Relaxed point defects in Ge3Sn7O20 (P2/c)

Each is one defect in a periodic cell, named by the atoms that it adds and removes. Nearby atoms may have rearranged, and its site needn't be the most stable one. Unless it was free, the lattice is the bulk crystal's, which may come from another functional.

O in place of one Sn atom (Ge24O161Sn55, charge +2, atomic moments summing to 1.7 μB), loosely relaxed in r2SCAN:
240
Lattice="0 11.2015 0 -0.0405 5.6007 -10.1642 -23.1651 0 -0.0922" pbc="T T T"
O -19.854 13.46 -10.02
O -15.335 7.814 -9.897
O -19.644 10.616 -9.942
O -15.341 13.426 -9.893
O -19.629 16.261 -9.934
O -19.956 7.763 -9.845
O -10.524 7.815 -9.8
O -5.959 7.836 -9.787
O -10.32 10.644 -9.844
O -1.012 10.631 -9.805
O -10.525 13.42 -9.801
O -5.958 13.436 -9.786
O -10.322 16.245 -9.845
O -1.031 16.207 -9.812
O -15.154 10.504 -9.735
O -15.18 16.11 -9.716
O -1.217 7.683 -9.634
O -5.79 10.501 -9.6
O -1.186 13.312 -9.641
O -5.788 16.099 -9.594
Sn -18.431 6.591 -9.198
Sn -21.007 9.394 -9.055
Sn -18.535 12.194 -9.105
Sn -21.001 14.967 -9.128
Sn -9.177 6.561 -8.955
Ge -16.288 9.242 -9.005
Sn -9.178 12.164 -8.956
Ge -16.31 14.839 -8.999
Ge -0.086 6.397 -8.935
Sn -14.047 6.569 -8.904
Ge -6.95 9.234 -8.874
Sn -11.61 9.38 -8.932
Ge -0.042 12.053 -8.913
Sn -14.047 12.172 -8.915
Ge -6.949 14.834 -8.871
Sn -11.616 14.984 -8.932
Sn -4.718 6.566 -8.792
Sn -2.295 9.375 -8.815
Sn -4.722 12.163 -8.792
Sn -2.297 14.955 -8.806
O -22.108 7.734 -8.31
O -17.448 10.515 -8.279
O -22.028 13.324 -8.277
O -17.527 4.949 -8.236
O -8.105 4.899 -8.147
O -22.185 5.062 -8.119
O -17.313 7.825 -8.079
O -8.104 10.5 -8.148
O -22.188 10.685 -8.085
O -17.322 13.478 -8.059
O -12.946 5.033 -8.034
O -12.744 7.834 -8.039
O -7.937 7.835 -7.958
O -12.947 10.631 -8.041
O -12.749 13.435 -8.041
O -7.938 13.437 -7.957
O -3.57 5.047 -7.907
O -3.377 7.834 -7.922
O -3.583 10.643 -7.905
O -3.375 13.428 -7.921
O -19.734 9.03 -7.436
O -15.32 8.96 -7.375
O -19.62 11.8 -7.422
O -15.33 14.589 -7.36
O -19.867 14.659 -7.437
O -10.313 6.146 -7.306
O -10.511 8.974 -7.262
O -10.313 11.747 -7.307
O -1.018 11.776 -7.275
O -10.511 14.574 -7.267
O -0.979 6.188 -7.245
O -15.148 6.284 -7.189
O -5.946 8.959 -7.248
O -15.14 11.886 -7.196
O -5.944 14.56 -7.248
O -5.78 6.297 -7.062
O -19.774 6.541 -7.149
O -1.138 9.077 -7.135
O -5.785 11.898 -7.063
O -1.163 14.698 -7.101
Sn -18.449 4.509 -6.481
O -20.261 7.54 -6.547
Ge -16.269 7.553 -6.458
Sn -18.433 10.316 -6.503
Sn -20.964 13.063 -6.547
Sn -14.03 4.626 -6.365
Sn -9.17 4.629 -6.415
Ge -0.036 4.76 -6.381
Sn -11.599 7.409 -6.39
Sn -14.031 10.214 -6.376
Sn -9.168 10.231 -6.415
Ge -0.038 10.386 -6.354
Sn -11.6 13.012 -6.394
Ge -16.235 13.156 -6.446
Sn -4.709 4.634 -6.253
Sn -2.275 7.436 -6.265
Ge -6.94 7.561 -6.334
Sn -4.716 10.236 -6.252
Sn -2.275 13.029 -6.254
Ge -6.941 13.163 -6.333
O -17.485 6.277 -5.781
O -22.063 9.174 -5.786
O -21.999 3.565 -5.725
O -17.411 11.922 -5.695
O -22.171 6.183 -5.559
O -8.094 6.294 -5.609
O -8.095 11.896 -5.608
O -17.235 3.316 -5.499
O -12.722 3.362 -5.506
O -12.932 6.158 -5.493
O -17.271 8.948 -5.547
O -12.731 8.953 -5.502
O -12.922 11.747 -5.503
O -22.205 11.833 -5.54
O -7.925 3.361 -5.42
O -3.364 3.373 -5.39
O -3.577 6.164 -5.373
O -7.924 8.96 -5.419
O -3.346 8.984 -5.398
O -3.586 11.764 -5.371
O -19.734 7.829 -5.045
O -19.617 5.034 -4.9
O -19.614 10.642 -4.881
O -19.809 13.465 -4.899
O -10.298 5.043 -4.761
O -15.312 7.805 -4.819
O -10.297 10.642 -4.761
O -15.251 13.426 -4.819
O -1.011 5.035 -4.729
O -10.499 7.818 -4.721
O -5.934 7.84 -4.708
O -15.119 10.491 -4.652
O -1.036 10.674 -4.728
O -10.498 13.418 -4.723
O -5.94 13.439 -4.705
O -15.131 4.904 -4.643
O -1.155 7.711 -4.565
O -5.768 4.9 -4.519
O -5.769 10.498 -4.517
O -1.168 13.334 -4.547
Sn -21.042 9.378 -4.123
Sn -20.94 3.757 -3.973
Sn -18.434 6.502 -3.988
Sn -18.517 12.177 -3.971
Ge -16.217 3.611 -3.889
Sn -9.156 6.561 -3.873
Ge -16.263 9.234 -3.915
Sn -9.157 12.162 -3.872
Ge -6.93 3.635 -3.792
Sn -11.587 3.776 -3.848
Ge -0.051 6.438 -3.809
Sn -14.021 6.565 -3.824
Ge -6.93 9.233 -3.791
Sn -11.589 9.377 -3.85
Sn -14.002 12.146 -3.831
Ge -0.032 12.063 -3.822
Sn -2.269 3.776 -3.722
Sn -4.7 6.567 -3.713
Sn -2.267 9.389 -3.725
Sn -4.705 12.168 -3.71
O -21.991 7.685 -3.254
O -22.014 2.113 -3.181
O -17.416 4.865 -3.181
O -17.435 10.493 -3.194
O -8.082 4.9 -3.065
O -8.083 10.499 -3.065
O -17.243 2.226 -2.999
O -12.711 2.222 -2.964
O -22.172 5.05 -3.014
O -12.917 5.029 -2.951
O -17.272 7.831 -3.001
O -12.717 7.827 -2.962
O -22.187 10.66 -3.021
O -7.918 2.236 -2.876
O -7.915 7.835 -2.877
O -3.347 7.834 -2.859
O -12.912 10.622 -2.941
O -3.366 2.238 -2.846
O -3.562 5.05 -2.824
O -3.569 10.647 -2.823
O -19.832 8.923 -2.495
O -19.609 6.142 -2.37
O -19.806 3.339 -2.317
O -15.272 3.362 -2.26
O -15.293 8.96 -2.278
O -19.624 11.764 -2.308
O -10.49 3.371 -2.177
O -5.928 3.36 -2.166
O -10.291 6.147 -2.223
O -0.991 6.176 -2.184
O -10.488 8.973 -2.179
O -5.925 8.959 -2.166
O -10.291 11.747 -2.222
O -1.002 11.776 -2.184
O -15.118 6.286 -2.103
O -15.097 11.882 -2.111
O -1.156 3.5 -2.006
O -5.759 6.302 -1.979
O -1.15 9.087 -2.027
O -5.765 11.899 -1.979
Sn -20.949 7.431 -1.52
Sn -18.538 10.174 -1.505
Sn -20.968 1.828 -1.449
Ge -16.231 1.943 -1.389
Sn -18.49 4.616 -1.445
Ge -16.253 7.553 -1.371
Sn -11.583 1.804 -1.306
Ge -6.922 1.962 -1.25
Sn -14.003 4.631 -1.281
Sn -9.149 4.629 -1.333
Ge -0.013 4.761 -1.278
Sn -11.579 7.413 -1.309
Ge -6.92 7.562 -1.25
Sn -14.026 10.222 -1.279
Sn -9.148 10.231 -1.332
Ge -0.017 10.36 -1.315
Sn -2.268 1.831 -1.189
Sn -4.694 4.636 -1.173
Sn -2.263 7.432 -1.187
Sn -4.697 10.237 -1.167
O -17.397 0.656 -0.717
O -21.992 3.511 -0.65
O -17.428 6.287 -0.655
O -21.985 9.109 -0.707
O -22.182 0.544 -0.47
O -8.075 0.693 -0.525
O -22.163 6.169 -0.479
O -8.075 6.294 -0.526
O -17.283 8.954 -0.458
O -12.918 0.551 -0.404
O -17.293 3.309 -0.441
O -12.711 3.354 -0.419
O -12.908 6.161 -0.408
O -12.719 8.957 -0.417
O -3.562 0.557 -0.289
O -7.906 3.359 -0.336
O -3.351 3.37 -0.307
O -3.554 6.156 -0.286
O -7.904 8.961 -0.336
O -3.35 8.965 -0.31

O in place of one Sn atom (Ge24O161Sn55, charge -2), loosely relaxed in r2SCAN:
240
Lattice="0 11.2015 0 -0.0405 5.6007 -10.1642 -23.1651 0 -0.0922" pbc="T T T"
O -19.607 7.889 -10.227
O -19.903 16.239 -10.148
O -19.646 10.622 -9.965
O -19.858 13.421 -9.986
O -15.33 7.844 -9.893
O -15.292 13.454 -9.92
O -18.451 7.037 -9.755
O -10.501 7.846 -9.812
O -5.96 7.83 -9.771
O -10.304 10.646 -9.826
O -1.019 10.609 -9.814
O -10.501 13.439 -9.809
O -5.961 13.43 -9.772
O -1.078 16.241 -9.829
O -10.306 16.251 -9.827
O -15.105 10.501 -9.68
O -15.117 16.118 -9.727
O -1.21 7.693 -9.608
O -5.791 10.496 -9.593
O -1.215 13.269 -9.606
O -5.795 16.098 -9.593
Sn -20.932 9.338 -9.084
Sn -18.531 12.182 -9.086
Sn -20.932 14.998 -9.069
Ge -23.182 12.019 -8.993
Ge -16.298 14.849 -8.987
Ge -0.038 6.42 -8.91
Sn -14.087 6.578 -8.902
Sn -9.191 6.579 -8.946
Ge -16.311 9.23 -8.93
Ge -6.948 9.235 -8.862
Sn -11.638 9.399 -8.923
Sn -14.077 12.178 -8.891
Sn -9.187 12.174 -8.945
Ge -6.949 14.837 -8.862
Sn -11.628 14.995 -8.925
Sn -4.707 6.56 -8.778
Sn -2.266 9.361 -8.8
Sn -4.706 12.162 -8.782
Sn -2.259 14.954 -8.796
O -17.377 4.872 -8.33
O -22.012 7.675 -8.33
O -17.409 10.587 -8.278
O -22.045 13.278 -8.27
O -8.1 4.904 -8.136
O -22.3 4.979 -8.119
O -12.701 7.816 -8.068
O -8.097 10.504 -8.134
O -22.212 10.602 -8.104
O -17.238 13.394 -8.104
O -12.706 13.427 -8.062
O -12.915 5.059 -8.018
O -12.879 10.69 -7.988
O -3.597 5.019 -7.91
O -7.932 7.835 -7.948
O -3.395 7.835 -7.902
O -17.271 8.034 -7.91
O -3.595 10.626 -7.907
O -7.932 13.436 -7.948
O -3.393 13.431 -7.899
O -19.831 6.02 -7.494
O -19.805 14.5 -7.454
O -19.868 8.956 -7.437
O -19.639 11.717 -7.441
O -15.234 14.535 -7.379
O -10.293 6.167 -7.282
O -1.04 6.16 -7.268
O -15.174 8.999 -7.338
O -10.492 8.977 -7.27
O -1.028 11.737 -7.27
O -10.286 11.772 -7.276
O -10.493 14.579 -7.268
O -15.096 6.322 -7.155
O -5.949 8.96 -7.233
O -5.949 14.562 -7.232
O -5.786 6.289 -7.052
O -1.192 9.082 -7.081
O -15.099 11.919 -7.144
O -5.785 11.893 -7.054
O -1.208 14.686 -7.063
Sn -18.506 4.772 -6.721
Sn -20.9 7.352 -6.59
Sn -18.478 10.171 -6.593
Sn -20.926 13.012 -6.567
Ge -16.278 7.617 -6.455
Ge -23.171 10.335 -6.461
Ge -16.298 13.193 -6.463
Sn -14.063 4.647 -6.373
Sn -9.173 4.633 -6.404
Ge -0.026 4.751 -6.359
Sn -11.619 7.427 -6.383
Sn -9.174 10.232 -6.403
Sn -11.62 13.025 -6.383
Sn -2.255 7.424 -6.254
Ge -6.933 7.557 -6.321
Sn -14.033 10.276 -6.33
Sn -2.251 13.013 -6.256
Ge -6.934 13.159 -6.321
Sn -4.689 4.617 -6.236
Sn -4.697 10.224 -6.238
O -22.041 9.055 -5.751
O -22.032 3.481 -5.746
O -17.419 6.336 -5.731
O -17.419 11.896 -5.74
O -17.27 3.414 -5.596
O -8.087 6.294 -5.592
O -22.196 11.741 -5.56
O -8.086 11.895 -5.59
O -12.708 3.396 -5.519
O -22.23 6.153 -5.548
O -12.9 6.16 -5.466
O -17.238 9.025 -5.469
O -12.689 9.001 -5.505
O -3.38 3.341 -5.354
O -7.921 3.362 -5.41
O -3.591 6.16 -5.37
O -7.92 8.963 -5.41
O -3.38 8.952 -5.365
O -12.904 11.782 -5.434
O -3.588 11.757 -5.365
O -19.574 5.01 -4.912
O -19.831 7.81 -4.908
O -19.593 10.595 -4.925
O -19.85 13.384 -4.887
O -15.264 7.869 -4.809
O -15.288 13.46 -4.827
O -10.281 5.043 -4.742
O -1.032 5.018 -4.721
O -10.485 7.837 -4.721
O -5.94 7.829 -4.688
O -10.283 10.646 -4.74
O -1.016 10.617 -4.735
O -10.49 13.44 -4.722
O -5.941 13.429 -4.688
O -15.107 4.92 -4.636
O -15.106 10.536 -4.587
O -5.773 4.896 -4.511
O -1.198 7.682 -4.524
O -5.776 10.499 -4.512
O -1.184 13.28 -4.535
Sn -20.905 3.766 -4.052
Sn -20.932 9.341 -4.054
Ge -16.309 3.659 -3.965
Sn -18.502 6.55 -4.022
Sn -18.487 12.132 -4.029
Ge -23.177 6.415 -3.913
Sn -9.167 6.574 -3.865
Ge -16.282 9.262 -3.87
Ge -23.172 12.01 -3.921
Sn -9.169 12.178 -3.865
Ge -6.928 3.635 -3.78
Sn -11.619 3.799 -3.846
Sn -14.053 6.583 -3.825
Ge -6.928 9.236 -3.78
Sn -11.61 9.4 -3.832
Sn -14.074 12.198 -3.794
Sn -2.238 3.746 -3.705
Sn -4.686 6.556 -3.697
Sn -2.247 9.358 -3.714
Sn -4.686 12.162 -3.695
O -22.043 2.087 -3.207
O -17.409 4.922 -3.179
O -22.038 7.682 -3.197
O -8.077 4.904 -3.051
O -17.42 10.525 -3.092
O -8.079 10.505 -3.052
O -12.703 2.231 -2.967
O -17.265 2.261 -3.026
O -22.193 4.997 -3.02
O -17.252 7.828 -3.004
O -12.697 7.831 -2.969
O -22.191 10.601 -3.019
O -7.915 2.236 -2.865
O -12.9 5.066 -2.923
O -7.913 7.835 -2.866
O -12.91 10.67 -2.917
O -3.362 2.224 -2.813
O -3.573 5.017 -2.825
O -3.373 7.826 -2.818
O -3.584 10.618 -2.827
O -19.836 3.356 -2.386
O -19.637 6.15 -2.361
O -19.833 8.922 -2.397
O -19.648 11.716 -2.434
O -15.231 3.377 -2.333
O -15.252 8.962 -2.282
O -10.48 3.379 -2.19
O -5.926 3.356 -2.153
O -1.003 6.13 -2.18
O -10.275 6.165 -2.201
O -10.473 8.978 -2.183
O -5.929 8.959 -2.151
O -1.029 11.719 -2.21
O -10.278 11.767 -2.203
O -15.102 6.31 -2.084
O -15.157 11.927 -2.052
O -1.15 3.468 -1.983
O -5.763 6.288 -1.969
O -1.183 9.072 -1.998
O -5.767 11.889 -1.971
Sn -20.93 1.752 -1.525
Sn -18.524 4.628 -1.477
Sn -20.946 7.442 -1.469
Ge -16.254 2.085 -1.379
Ge -23.133 4.73 -1.371
Ge -16.283 7.576 -1.37
Sn -18.595 10.213 -1.394
Ge -23.168 10.326 -1.372
Sn -11.598 1.827 -1.299
Sn -9.155 4.63 -1.322
Sn -14.048 4.656 -1.272
Sn -11.598 7.42 -1.299
Sn -14.038 10.242 -1.273
Sn -9.151 10.236 -1.321
Sn -2.22 1.801 -1.17
Ge -6.913 1.957 -1.239
Sn -4.672 4.616 -1.155
Sn -2.228 7.408 -1.175
Ge -6.915 7.557 -1.24
Sn -4.673 10.217 -1.152
O -17.647 0.908 -0.681
O -17.437 6.319 -0.661
O -21.956 3.445 -0.644
O -22.08 9.04 -0.627
O -22.249 0.58 -0.506
O -8.07 0.697 -0.51
O -17.15 3.504 -0.509
O -22.17 6.134 -0.474
O -8.068 6.294 -0.51
O -17.234 8.994 -0.487
O -12.9 0.577 -0.394
O -12.692 3.396 -0.435
O -12.893 6.17 -0.383
O -12.676 8.996 -0.438
O -3.576 0.559 -0.289
O -3.35 3.345 -0.288
O -7.898 3.364 -0.33
O -3.563 6.15 -0.284
O -3.358 8.94 -0.28
O -7.9 8.964 -0.328

O in place of one Sn atom (Ge24O161Sn55, charge +1, atomic moments summing to 2.6 μB), loosely relaxed in r2SCAN:
240
Lattice="0 11.2015 0 -0.0405 5.6007 -10.1642 -23.1651 0 -0.0922" pbc="T T T"
O -19.65 10.645 -9.953
O -19.852 13.474 -10.023
O -15.34 7.821 -9.878
O -15.328 13.438 -9.894
O -19.645 16.264 -9.924
O -19.955 7.795 -9.843
O -10.516 7.825 -9.805
O -5.96 7.842 -9.791
O -10.311 10.649 -9.844
O -1.03 10.65 -9.816
O -10.516 13.428 -9.806
O -5.959 13.443 -9.791
O -1.045 16.205 -9.843
O -10.312 16.25 -9.845
O -15.141 10.504 -9.727
O -15.164 16.113 -9.71
O -1.222 7.686 -9.645
O -5.794 10.509 -9.606
O -1.197 13.325 -9.648
O -5.792 16.109 -9.607
Sn -18.5 6.597 -9.108
Sn -18.536 12.206 -9.107
Sn -21 14.969 -9.116
Sn -9.174 6.57 -8.958
Ge -16.294 9.252 -8.996
Sn -21 9.41 -9.05
Sn -9.175 12.172 -8.958
Ge -16.308 14.85 -8.99
Ge -0.107 6.385 -8.936
Sn -14.048 6.574 -8.9
Ge -6.947 9.242 -8.878
Sn -11.61 9.39 -8.932
Ge -0.049 12.071 -8.933
Sn -14.049 12.175 -8.913
Ge -6.945 14.844 -8.877
Sn -11.612 14.991 -8.931
Sn -4.714 6.576 -8.797
Sn -2.285 9.372 -8.822
Sn -4.717 12.173 -8.798
Sn -2.294 14.964 -8.805
O -22.15 7.729 -8.311
O -17.443 10.53 -8.283
O -22.037 13.326 -8.295
O -17.504 4.945 -8.235
O -8.102 4.906 -8.151
O -8.101 10.507 -8.151
O -22.198 5.065 -8.121
O -22.211 10.705 -8.109
O -17.306 13.476 -8.066
O -12.935 5.042 -8.025
O -12.733 7.837 -8.044
O -7.935 7.844 -7.962
O -17.345 7.867 -8.048
O -12.937 10.641 -8.031
O -12.736 13.435 -8.047
O -7.933 13.444 -7.963
O -3.592 5.045 -7.919
O -3.378 7.842 -7.921
O -3.586 10.644 -7.92
O -3.387 13.44 -7.921
O -15.321 8.968 -7.363
O -19.894 9.12 -7.381
O -19.602 11.845 -7.418
O -19.872 14.635 -7.435
O -15.317 14.586 -7.358
O -10.303 6.155 -7.306
O -1.023 6.157 -7.282
O -10.503 8.978 -7.267
O -5.945 8.967 -7.253
O -10.304 11.757 -7.307
O -1.035 11.791 -7.286
O -10.502 14.577 -7.269
O -5.946 14.57 -7.251
O -19.665 6.29 -7.164
O -15.14 6.301 -7.183
O -1.114 9.081 -7.154
O -15.133 11.897 -7.186
O -5.786 6.303 -7.071
O -5.783 11.904 -7.069
O -1.172 14.711 -7.098
Sn -20.968 13.061 -6.554
Sn -18.482 4.545 -6.489
Ge -23.167 4.779 -6.459
Sn -18.474 10.294 -6.537
Sn -14.038 4.633 -6.362
Sn -9.167 4.635 -6.418
Sn -11.599 7.414 -6.391
Ge -16.28 7.561 -6.44
Sn -14.037 10.225 -6.369
Sn -9.166 10.237 -6.419
Ge -0.04 10.415 -6.397
Sn -11.602 13.015 -6.393
Ge -16.257 13.159 -6.444
Sn -4.707 4.643 -6.256
O -20.435 7.087 -6.314
Sn -2.246 7.431 -6.274
Ge -6.937 7.568 -6.338
Sn -4.705 10.24 -6.261
Sn -2.271 13.053 -6.261
Ge -6.936 13.169 -6.338
O -21.967 9.168 -5.882
O -22.045 3.456 -5.732
O -17.401 6.25 -5.726
O -17.418 11.903 -5.7
O -8.092 6.302 -5.612
O -22.204 11.796 -5.561
O -8.091 11.901 -5.612
O -17.24 3.324 -5.505
O -12.712 3.372 -5.512
O -22.184 6.011 -5.451
O -12.924 6.163 -5.488
O -17.287 8.955 -5.532
O -12.719 8.967 -5.508
O -12.917 11.752 -5.489
O -7.922 3.366 -5.423
O -3.38 3.372 -5.382
O -3.585 6.181 -5.384
O -7.921 8.967 -5.424
O -3.338 8.986 -5.413
O -3.581 11.769 -5.38
O -19.751 7.672 -5.162
O -19.604 10.604 -4.873
O -19.835 13.431 -4.883
O -19.547 4.956 -4.823
O -10.29 5.047 -4.762
O -15.295 7.83 -4.816
O -10.288 10.646 -4.762
O -0.999 10.634 -4.75
O -15.257 13.422 -4.815
O -1.058 5.039 -4.731
O -10.493 7.826 -4.726
O -5.935 7.845 -4.711
O -10.492 13.426 -4.727
O -5.942 13.44 -4.709
O -15.109 4.893 -4.625
O -1.135 7.736 -4.577
O -15.117 10.499 -4.64
O -5.773 4.907 -4.526
O -5.768 10.503 -4.528
O -1.186 13.307 -4.54
Sn -21.008 9.353 -4.121
Sn -20.979 3.772 -4.004
Sn -18.409 6.47 -3.978
Sn -18.521 12.174 -3.976
Ge -16.224 3.604 -3.885
Ge -0.019 6.422 -3.853
Sn -9.154 6.569 -3.876
Ge -16.272 9.243 -3.909
Sn -9.154 12.17 -3.877
Ge -6.927 3.64 -3.796
Sn -11.587 3.784 -3.85
Sn -14.024 6.57 -3.822
Ge -6.926 9.241 -3.797
Sn -11.588 9.387 -3.85
Ge -0.02 12.051 -3.833
Sn -14.014 12.152 -3.818
Sn -2.269 3.772 -3.716
Sn -4.699 6.569 -3.717
Sn -2.255 9.377 -3.735
Sn -4.699 12.169 -3.719
O -21.969 7.689 -3.28
O -22.029 2.105 -3.179
O -17.428 10.505 -3.175
O -17.375 4.868 -3.139
O -8.08 4.906 -3.069
O -8.078 10.507 -3.069
O -17.246 2.221 -2.989
O -12.702 2.223 -2.968
O -22.186 5.032 -2.972
O -17.265 7.83 -3.001
O -12.706 7.83 -2.967
O -22.186 10.633 -3.05
O -7.915 2.242 -2.88
O -12.904 5.039 -2.943
O -7.912 7.842 -2.882
O -3.356 7.838 -2.863
O -12.906 10.632 -2.933
O -3.375 2.239 -2.844
O -3.576 5.048 -2.83
O -3.567 10.643 -2.838
O -19.813 8.932 -2.488
O -19.602 6.155 -2.365
O -19.83 3.349 -2.323
O -15.262 3.345 -2.255
O -15.286 8.964 -2.277
O -19.636 11.77 -2.308
O -10.484 3.377 -2.181
O -5.93 3.367 -2.169
O -10.281 6.157 -2.223
O -0.99 6.187 -2.201
O -10.481 8.978 -2.183
O -5.925 8.967 -2.171
O -10.281 11.757 -2.224
O -1.004 11.764 -2.202
O -15.104 6.298 -2.093
O -15.104 11.885 -2.09
O -1.171 3.502 -2.001
O -5.764 6.306 -1.985
O -1.153 9.087 -2.033
O -5.764 11.903 -1.988
Sn -20.939 7.441 -1.521
Sn -18.537 10.207 -1.478
Sn -20.972 1.851 -1.441
Ge -16.254 1.944 -1.364
Sn -18.506 4.617 -1.443
Ge -16.254 7.562 -1.366
Sn -11.581 1.809 -1.307
Ge -6.916 1.967 -1.256
Sn -14.009 4.633 -1.283
Sn -9.146 4.636 -1.336
Ge -0.016 4.769 -1.281
Sn -11.578 7.416 -1.31
Ge -6.917 7.569 -1.255
Sn -14.028 10.227 -1.274
Sn -9.145 10.238 -1.336
Ge -0.012 10.359 -1.324
Sn -2.261 1.833 -1.196
Sn -4.693 4.64 -1.174
Sn -2.255 7.435 -1.198
Sn -4.689 10.239 -1.175
O -17.429 0.685 -0.656
O -17.421 6.298 -0.652
O -21.984 9.115 -0.709
O -22.012 3.517 -0.624
O -22.195 0.552 -0.478
O -8.072 0.701 -0.529
O -22.176 6.191 -0.489
O -8.073 6.302 -0.529
O -17.271 8.97 -0.456
O -12.908 0.557 -0.398
O -17.28 3.336 -0.44
O -12.702 3.363 -0.422
O -12.897 6.161 -0.402
O -12.705 8.967 -0.422
O -3.566 0.563 -0.298
O -7.902 3.366 -0.34
O -3.363 3.369 -0.306
O -3.562 6.168 -0.296
O -7.901 8.968 -0.342
O -3.354 8.967 -0.311
